Relaxed structures from a DFT study of N on O's site in a stack of amorphous SiO2 between Mo(110) electrodes with 1.8 more O per nm²

They can include metastable forms and reference structures, such as a clean host or a free molecule. Learned potentials proposed many of the starting structures, and made any amorphous part.

A periodic cell (Mo80NO87Si42), relaxed in HSE06:
210
Lattice="10.3305 0 0 -0.961 10.8722 0 0.6395 -0.0669 28.3016" pbc="T T T"
Mo 0.275 2.469 0.017
Mo 0.178 5.169 0.011
Mo 8.213 0.483 0.147
Mo 3.009 1.766 0.117
Mo 8.064 3.106 0.059
Mo 5.371 3.798 0.088
Mo 2.811 4.326 0.088
Mo 7.811 5.906 0.13
Mo 5.135 6.478 0.064
Mo 2.503 7.194 0.073
Mo -0.05 7.833 0.067
Mo 7.429 8.568 0.078
Mo -0.415 10.672 0.061
Mo 2.141 9.872 0.198
Mo 4.443 0.01 2.156
Mo 9.427 1.403 2.206
Mo 6.78 2.117 2.23
Mo 4.199 2.75 2.238
Mo 1.515 3.443 2.208
Mo 9.196 4.118 2.229
Mo 6.571 4.807 2.2
Mo 3.937 5.497 2.194
Mo 1.27 6.148 2.235
Mo 8.957 6.82 2.195
Mo 6.285 7.54 2.173
Mo 3.681 8.189 2.235
Mo 1.038 8.886 2.221
Mo 8.738 9.545 2.177
Mo 6.072 10.279 2.189
Mo 1.724 0.745 2.261
Mo 8.243 0.406 4.417
Mo 5.619 1.076 4.43
Mo 2.966 1.733 4.424
Mo 8.023 3.114 4.411
Mo 5.381 3.79 4.447
Mo 2.721 4.458 4.43
Mo 0.093 5.151 4.436
Mo 7.766 5.839 4.424
Mo 5.118 6.49 4.42
Mo 2.496 7.19 4.427
Mo -0.151 7.869 4.435
Mo 7.506 8.563 4.408
Mo 4.885 9.22 4.414
Mo 2.242 9.911 4.444
Mo -0.399 10.598 4.425
Mo 0.303 2.439 4.465
Mo 4.405 0.028 6.602
Mo 1.528 3.456 6.635
Mo 6.572 4.809 6.639
Mo 3.921 5.516 6.639
Mo 8.971 6.841 6.601
Mo 6.331 7.553 6.603
Mo 3.682 8.185 6.642
Mo 1.062 8.889 6.611
Mo 1.732 0.746 6.67
Mo 9.448 1.438 6.665
Mo 6.79 2.094 6.715
Mo 4.157 2.763 6.664
Mo 9.198 4.133 6.668
Mo 1.275 6.149 6.685
Mo 8.725 9.591 6.672
Mo 6.054 10.262 6.656
Mo 3.033 1.681 8.721
Mo 0.028 5.101 8.742
Mo 7.768 5.981 8.743
Mo 5.215 6.511 8.744
Mo 7.512 8.559 8.707
Mo 2.308 9.946 8.728
Mo 5.566 1.185 8.843
Mo 0.227 2.526 8.843
Mo 7.943 3.043 8.848
Mo 5.271 3.932 8.842
Mo -0.144 7.914 8.799
Mo 4.957 9.381 8.775
Mo -0.367 10.42 8.819
Mo 8.298 0.473 8.868
Mo 2.65 4.381 8.868
Mo 2.609 7.3 8.871
O 1.884 2.753 9.931
O 6.55 9.778 9.972
O 9.417 6.26 10.234
O 9.911 0.622 10.356
O 6.303 2.859 10.427
O 4.182 6.865 10.529
Si 1.253 8.663 10.762
Si 4.311 5.249 10.854
O 2.745 4.908 11.311
Si 9.887 6.458 11.797
O 1.784 9.844 11.762
Si 6.475 3.612 11.896
O 0.693 7.592 11.894
Si 9.794 0.372 11.966
O 8.099 3.982 12.046
O 5.333 4.749 12.062
O 8.555 9.664 12.217
O 0.26 5.08 12.298
O 8.713 1.377 12.596
Si 1.794 4.598 12.581
O 8.585 7.053 12.612
O 0.821 0.681 12.72
Si 7.769 8.426 12.844
O 1.887 3.035 12.945
O 4.023 9.803 13.022
O 6.61 2.666 13.246
Si 8.264 2.799 13.222
Si 2.447 10.063 13.221
O 3.1 0.721 13.744
Si 1.742 1.594 13.655
N 6.444 8.57 13.654
O 2.353 5.441 13.819
Si 5.074 9.312 14.182
O 1.866 9.028 14.352
O 9.171 3.212 14.498
O 5.269 10.705 15.021
O 1.033 1.866 15.098
O 4.229 8.276 15.12
Si 2.248 5.287 15.42
O 5.218 2.366 15.537
Si 10.357 3.033 15.645
Si 2.69 8.31 15.569
O 0.912 4.402 15.798
O 3.606 4.539 15.888
Si 6.095 1.064 16.003
O 2.146 6.817 15.951
O 7.599 1.536 16.348
Si 4.782 3.613 16.478
O 6.157 4.424 16.861
O 2.574 9.251 16.88
O 9.723 2.607 17.094
O 5.444 0.633 17.424
O 5.178 6.782 17.356
Si 8.575 1.546 17.621
O 0.218 9.876 17.709
O 4.185 2.98 17.845
O 9.202 0.087 17.883
Si 6.322 5.688 17.856
O 7.882 6.125 18.065
Si 1.777 9.991 18.05
O 3.057 0.681 18.322
Si 4.444 1.486 18.376
Si 9.267 10.013 18.667
Si 4.401 6.655 18.807
O 8.671 8.521 18.832
O 2.838 6.205 18.903
O 7.745 1.834 19.015
O 0.119 6.531 19.109
Si 8.858 6.942 19.113
O 5.508 5.52 19.3
O 2.109 9.267 19.436
O 4.633 8.067 19.512
O 5.18 1.58 19.811
Si 1.535 6.251 19.904
Si 6.718 1.153 20.102
O 5.785 10.399 20.109
O 9.689 10.675 20.095
O 8.282 6.669 20.59
O 1.4 4.858 20.719
Si 5.124 9.042 20.683
O 1.882 7.346 21.049
Si 2.237 8.923 20.995
O 6.291 8.298 21.512
O 3.739 9.29 21.523
O 7.084 1.648 21.59
Si -0.268 10.515 21.669
Si 7.298 7.056 21.788
O 1.112 9.696 21.84
Si 1.28 4.331 22.237
O 6.444 5.775 22.207
O 8.768 9.776 22.301
O 10.274 3.41 22.367
O 0.954 1.011 22.484
O 2.528 3.345 22.649
O 8.17 7.433 23.098
Si 7.39 1.548 23.156
Si 10.336 2.058 23.273
O 4.893 4.178 23.296
O 1.26 5.554 23.305
O 8.949 1.244 23.403
Si 5.766 5.48 23.624
Si 8.345 8.942 23.61
O 7.217 2.984 23.834
O 6.465 0.473 23.935
Si 3.569 3.499 23.875
O 4.843 6.685 24.134
O 7.024 9.352 24.445
O 9.626 9.036 24.598
O 4.007 2.218 24.767
O 0.456 2.535 24.76
O 6.855 5.257 24.825
O 4.334 9.104 24.758
Si 1.778 5.619 24.86
Si 5.639 10.069 24.926
O 2.952 4.518 24.961
O 2.455 7.105 25.098
Si 7.244 3.749 25.233
Si 4.031 7.572 25.197
O 0.488 5.06 25.734
O 8.655 3.574 26.023
Si 10.379 3.443 26.088
O 6.048 3.158 26.176
Si 9.758 8.989 26.171
Si 4.529 2.358 26.333
O 5.708 10.444 26.508
O 4.61 7.443 26.753
O 0.906 9.274 26.783
O 9.291 7.573 26.87
O 8.831 10.084 26.982
O 2.487 5.566 27.258
Mo 5.544 9.11 28.168
Mo 6.173 0.868 28.261

A periodic cell (Mo80NO87Si42), relaxed in HSE06:
210
Lattice="10.3305 0 0 -0.961 10.8722 0 0.6395 -0.0669 28.3016" pbc="T T T"
Mo 0.23 2.412 0.005
Mo 8 3.063 0.045
Mo 5.115 6.409 0.035
Mo 2.419 7.138 0.048
Mo 7.366 8.521 0.044
Mo -0.45 10.633 0.042
Mo 8.165 0.408 0.12
Mo 2.97 1.703 0.091
Mo 5.327 3.736 0.051
Mo 2.768 4.264 0.067
Mo 7.74 5.847 0.096
Mo -0.091 7.738 0.091
Mo 2.092 9.828 0.163
Mo 3.876 5.425 2.149
Mo 3.426 10.821 2.129
Mo 1.666 0.684 2.23
Mo 9.37 1.341 2.176
Mo 6.732 2.06 2.194
Mo 4.149 2.683 2.215
Mo 1.445 3.386 2.179
Mo 9.148 4.062 2.195
Mo 6.518 4.748 2.192
Mo 1.218 6.09 2.218
Mo 8.907 6.761 2.167
Mo 6.228 7.472 2.153
Mo 3.63 8.126 2.19
Mo 0.982 8.836 2.205
Mo 8.68 9.482 2.159
Mo 6.022 10.214 2.168
Mo 8.183 0.34 4.383
Mo 5.561 1.002 4.41
Mo 2.909 1.672 4.381
Mo 0.246 2.39 4.432
Mo 7.963 3.039 4.392
Mo 5.308 3.731 4.405
Mo 2.668 4.396 4.394
Mo 0.018 5.1 4.421
Mo 7.709 5.755 4.391
Mo 5.05 6.45 4.4
Mo 2.424 7.124 4.393
Mo -0.217 7.8 4.41
Mo 7.466 8.488 4.382
Mo 4.814 9.165 4.37
Mo 2.182 9.847 4.407
Mo -0.47 10.54 4.407
Mo 4.372 0.007 6.544
Mo 6.251 7.464 6.526
Mo 1.678 0.677 6.644
Mo 9.377 1.368 6.649
Mo 6.727 2.034 6.634
Mo 4.071 2.708 6.635
Mo 1.47 3.381 6.606
Mo 6.506 4.71 6.594
Mo 3.822 5.441 6.589
Mo 8.879 6.82 6.637
Mo 3.607 8.147 6.632
Mo 0.971 8.806 6.588
Mo 8.658 9.514 6.626
Mo 6.043 10.147 6.628
Mo 9.129 4.072 6.658
Mo 1.219 6.094 6.667
Mo 5.113 6.42 8.621
Mo 5.534 0.935 8.657
Mo 2.954 1.595 8.709
Mo -0.05 5.002 8.711
Mo 7.663 5.917 8.699
Mo 4.808 9.234 8.685
Mo 2.156 9.829 8.697
Mo 8.219 0.471 8.751
Mo 0.183 2.495 8.843
Mo 5.224 3.899 8.849
Mo 2.476 7.166 8.849
Mo -0.198 7.912 8.756
Mo -0.424 10.408 8.778
Mo 7.849 2.966 8.855
Mo 2.625 4.288 8.876
Mo 7.386 8.46 8.965
O 1.856 2.721 9.941
O 9.188 6.006 10.188
O 9.808 0.726 10.255
O 4.066 6.944 10.368
O 6.562 3.356 10.464
Si 4.296 5.351 10.828
O 7.307 8.551 10.776
Si 1.28 9.127 10.793
O 0.6 7.588 10.934
O 2.768 4.985 11.331
Si 9.807 6.548 11.621
Si 9.819 0.663 11.922
Si 6.593 4.021 11.964
O 5.36 5.065 12.056
O 8.164 4.477 12.269
O 0.355 5.355 12.287
O 1.379 9.585 12.319
O 0.955 1.037 12.411
Si 7.667 8.655 12.413
O 8.519 10.068 12.418
O 8.889 1.852 12.494
O 8.801 7.411 12.514
Si 1.838 4.791 12.641
O 1.967 3.256 13.098
O 3.857 9.8 13.088
O 6.692 2.954 13.214
Si 8.34 3.15 13.278
N 6.401 8.627 13.39
Si 2.338 10.072 13.527
Si 1.73 1.743 13.622
O 3.009 0.782 13.858
O 2.383 5.666 13.861
Si 5.113 9.322 14.077
O 9.168 3.473 14.621
O 1.931 9.157 14.807
O 5.349 10.75 14.883
O 0.893 1.906 15.01
O 4.366 8.325 15.161
Si 2.38 5.328 15.446
O 5.436 2.393 15.481
Si 10.388 3.135 15.685
O 3.748 4.514 15.748
O 1.061 4.422 15.841
Si 2.903 8.307 15.803
Si 6.252 1.047 15.935
O 2.359 6.797 16.114
O 7.774 1.423 16.331
Si 4.927 3.628 16.39
O 6.258 4.489 16.809
O 9.783 2.678 17.14
O 2.875 9.086 17.226
O 5.554 0.632 17.34
O 5.201 6.809 17.405
Si 8.713 1.518 17.628
O 4.305 2.995 17.746
Si 6.371 5.718 17.848
O 9.476 0.13 17.91
O 0.416 9.696 17.853
O 7.922 6.172 18.063
O 3.138 0.711 18.159
Si 1.958 9.98 18.181
Si 4.537 1.493 18.264
Si 9.429 9.979 18.729
O 2.88 6.144 18.941
Si 4.436 6.613 18.853
O 8.709 8.542 18.902
O 7.823 1.735 19
O 0.16 6.545 19.094
Si 8.901 6.953 19.123
O 5.568 5.48 19.291
O 4.625 7.986 19.64
O 5.235 1.563 19.723
O 2.306 9.588 19.688
Si 1.559 6.256 19.905
Si 6.748 1.098 20.065
O 5.769 10.344 20.132
O -0.488 10.621 20.171
O 8.339 6.617 20.598
O 1.378 4.883 20.744
Si 5.162 8.988 20.763
O 1.901 7.392 21.004
Si 2.326 8.947 21.143
O 6.388 8.278 21.533
O 7.083 1.613 21.559
O 3.839 9.19 21.714
Si 7.355 7.005 21.794
Si -0.187 10.463 21.755
O 1.178 9.641 22.036
Si 1.258 4.321 22.243
O 6.461 5.746 22.206
O 8.814 9.738 22.333
O 10.267 3.379 22.362
O 0.991 0.982 22.545
O 2.513 3.336 22.631
Si 7.387 1.501 23.122
O 8.22 7.367 23.114
Si 10.335 2.03 23.271
O 4.879 4.155 23.278
O 1.229 5.526 23.335
O 8.948 1.217 23.381
Si 5.763 5.447 23.61
Si 8.367 8.883 23.616
O 7.183 2.928 23.814
O 6.478 0.411 23.901
Si 3.555 3.471 23.853
O 4.842 6.649 24.136
O 7.038 9.292 24.444
O 9.643 8.967 24.613
O 3.985 2.179 24.733
O 0.44 2.515 24.762
O 6.838 5.203 24.821
O 4.339 9.062 24.77
Si 1.768 5.581 24.882
Si 5.652 10.021 24.908
O 2.937 4.474 24.954
O 2.45 7.069 25.105
Si 7.211 3.689 25.212
Si 4.026 7.531 25.196
O 0.464 5.03 25.761
O 8.622 3.512 26.002
Si 10.337 3.405 26.081
O 6.015 3.097 26.158
Si 9.75 8.91 26.181
Si 4.487 2.303 26.305
O 5.712 10.414 26.488
O 4.586 7.396 26.762
O 0.891 9.203 26.807
O 9.254 7.5 26.873
O 8.815 10.014 26.973
O 2.474 5.5 27.22
Mo 5.518 9.055 28.144
Mo 6.151 0.816 28.24
Mo 0.768 5.027 28.244

A periodic cell (Mo80O88Si42), relaxed in HSE06:
210
Lattice="10.3305 0 0 -0.961 10.8722 0 0.6395 -0.0669 28.3016" pbc="T T T"
Mo 0.233 2.425 0.006
Mo 8.006 3.072 0.046
Mo 5.115 6.425 0.038
Mo 2.426 7.155 0.045
Mo 7.373 8.534 0.046
Mo -0.452 10.648 0.047
Mo 8.166 0.424 0.12
Mo 2.963 1.72 0.095
Mo 5.325 3.751 0.055
Mo 2.768 4.282 0.069
Mo 7.742 5.858 0.106
Mo -0.097 7.75 0.09
Mo 2.09 9.837 0.167
Mo 3.428 10.837 2.133
Mo 1.667 0.701 2.234
Mo 9.369 1.357 2.182
Mo 6.732 2.072 2.196
Mo 4.149 2.701 2.219
Mo 1.447 3.401 2.186
Mo 9.145 4.079 2.2
Mo 6.519 4.761 2.192
Mo 3.873 5.442 2.153
Mo 1.216 6.105 2.218
Mo 8.908 6.778 2.175
Mo 6.229 7.488 2.152
Mo 3.629 8.138 2.192
Mo 0.986 8.852 2.206
Mo 8.68 9.499 2.16
Mo 6.022 10.226 2.171
Mo 8.18 0.353 4.386
Mo 5.559 1.02 4.408
Mo 2.906 1.686 4.387
Mo 0.243 2.405 4.435
Mo 7.96 3.057 4.398
Mo 5.304 3.744 4.403
Mo 2.663 4.409 4.397
Mo 0.02 5.113 4.425
Mo 7.702 5.776 4.403
Mo 5.048 6.462 4.402
Mo 2.422 7.137 4.4
Mo -0.221 7.816 4.411
Mo 7.46 8.507 4.388
Mo 4.819 9.179 4.373
Mo 2.184 9.858 4.41
Mo -0.468 10.555 4.41
Mo 4.37 0.014 6.547
Mo 6.25 7.487 6.545
Mo 1.678 0.689 6.644
Mo 6.719 2.047 6.628
Mo 4.067 2.72 6.635
Mo 1.464 3.404 6.614
Mo 6.5 4.731 6.608
Mo 3.83 5.446 6.593
Mo 8.89 6.832 6.618
Mo 3.607 8.147 6.641
Mo 0.971 8.828 6.591
Mo 8.648 9.532 6.62
Mo 6.036 10.171 6.624
Mo 9.382 1.385 6.652
Mo 9.119 4.094 6.665
Mo 1.217 6.105 6.67
Mo 5.525 0.953 8.651
Mo 2.959 1.609 8.706
Mo -0.082 5.017 8.732
Mo 7.643 5.964 8.713
Mo 5.091 6.419 8.652
Mo -0.239 7.954 8.734
Mo 4.799 9.253 8.694
Mo 2.17 9.835 8.711
Mo 8.216 0.508 8.756
Mo 0.182 2.535 8.842
Mo 2.501 7.201 8.827
Mo -0.42 10.427 8.804
Mo 7.841 2.951 8.855
Mo 5.209 3.903 8.876
Mo 2.612 4.302 8.871
Mo 7.405 8.45 8.864
O 1.848 2.713 9.943
O 9.784 0.711 10.295
O 9.063 5.842 10.279
O 4.05 6.917 10.417
O 6.617 3.45 10.491
Si 4.242 5.317 10.845
O 7.001 8.636 10.751
Si 1.21 9.07 10.755
O 0.346 7.634 10.966
O 2.69 4.974 11.331
Si 9.644 6.528 11.643
Si 9.738 0.688 11.938
Si 6.568 4.055 12.001
O 5.287 5.039 12.11
Si 7.534 8.698 12.26
O 1.412 9.513 12.296
O 8.098 4.595 12.419
O 0.279 5.435 12.381
O 0.876 0.86 12.527
O 8.947 1.983 12.483
O 8.576 7.434 12.488
O 8.23 10.15 12.479
Si 1.748 4.78 12.626
O 1.791 3.216 13.034
O 3.882 9.857 13.077
O 6.701 2.935 13.212
Si 8.334 3.214 13.325
O 6.311 8.67 13.333
Si 2.324 10.077 13.483
Si 1.671 1.711 13.623
O 2.996 0.785 13.82
O 2.391 5.584 13.852
Si 5.072 9.381 14.078
O 9.168 3.48 14.683
O 1.993 9.153 14.783
O 5.498 10.741 14.85
O 0.907 1.895 15.051
O 4.423 8.327 15.127
Si 2.411 5.284 15.435
O 5.498 2.365 15.461
Si 0.075 3.13 15.721
O 3.785 4.474 15.731
Si 2.94 8.285 15.783
Si 6.323 1.04 15.929
O 1.091 4.408 15.876
O 2.426 6.772 16.071
O 7.832 1.406 16.347
Si 4.969 3.597 16.372
O 6.289 4.47 16.795
O 9.816 2.674 17.183
O 2.916 9.05 17.204
O 5.582 0.576 17.287
O 5.231 6.788 17.395
Si 8.762 1.499 17.657
O 4.349 2.945 17.716
Si 6.396 5.691 17.847
O 0.45 9.643 17.848
O 9.527 0.107 17.906
O 3.17 0.667 18.113
O 7.944 6.147 18.065
Si 4.572 1.44 18.228
Si 1.99 9.939 18.169
Si 9.467 9.946 18.731
Si 4.46 6.594 18.847
O 2.901 6.135 18.923
O 8.732 8.516 18.894
O 7.855 1.702 19.012
O 0.184 6.521 19.087
Si 8.925 6.928 19.13
O 5.581 5.446 19.277
O 4.668 7.964 19.63
O 5.262 1.509 19.684
O 2.355 9.564 19.673
Si 1.585 6.235 19.901
Si 6.772 1.07 20.075
O 5.808 10.318 20.136
O -0.444 10.595 20.162
O 8.367 6.595 20.604
O 1.415 4.864 20.737
Si 5.198 8.961 20.766
O 1.925 7.38 20.989
Si 2.358 8.93 21.137
O 6.422 8.253 21.532
O 7.068 1.613 21.56
O 3.871 9.165 21.705
Si 7.389 6.984 21.809
Si -0.158 10.448 21.756
O 1.214 9.634 22.023
Si 1.287 4.306 22.242
O 6.489 5.73 22.211
O 10.294 3.364 22.342
O 8.842 9.714 22.316
O 1.01 0.969 22.539
O 2.538 3.319 22.631
Si 7.397 1.5 23.123
O 8.252 7.359 23.123
O 8.961 1.203 23.34
Si 10.349 2.02 23.261
O 4.898 4.145 23.276
O 1.256 5.516 23.322
Si 5.779 5.438 23.615
Si 8.387 8.882 23.617
O 7.213 2.927 23.817
O 6.489 0.408 23.895
Si 3.576 3.462 23.86
O 4.856 6.644 24.125
O 7.049 9.293 24.424
O 9.659 8.995 24.611
O 4.003 2.172 24.739
O 4.353 9.056 24.75
O 0.439 2.504 24.752
O 6.855 5.2 24.822
Si 1.781 5.575 24.88
Si 5.662 10.018 24.905
O 2.955 4.471 24.952
O 2.462 7.066 25.087
Si 7.227 3.686 25.22
Si 4.038 7.528 25.188
O 0.47 5.019 25.737
O 8.636 3.508 26.006
Si 10.353 3.397 26.082
O 6.025 3.099 26.154
Si 9.76 8.935 26.184
Si 4.499 2.307 26.317
O 5.717 10.414 26.479
O 4.592 7.399 26.752
O 0.9 9.225 26.809
O 9.261 7.522 26.862
O 8.818 10.036 26.968
O 2.465 5.513 27.217
Mo 5.519 9.067 28.145
Mo 6.148 0.825 28.252
Mo 0.768 5.044 28.256
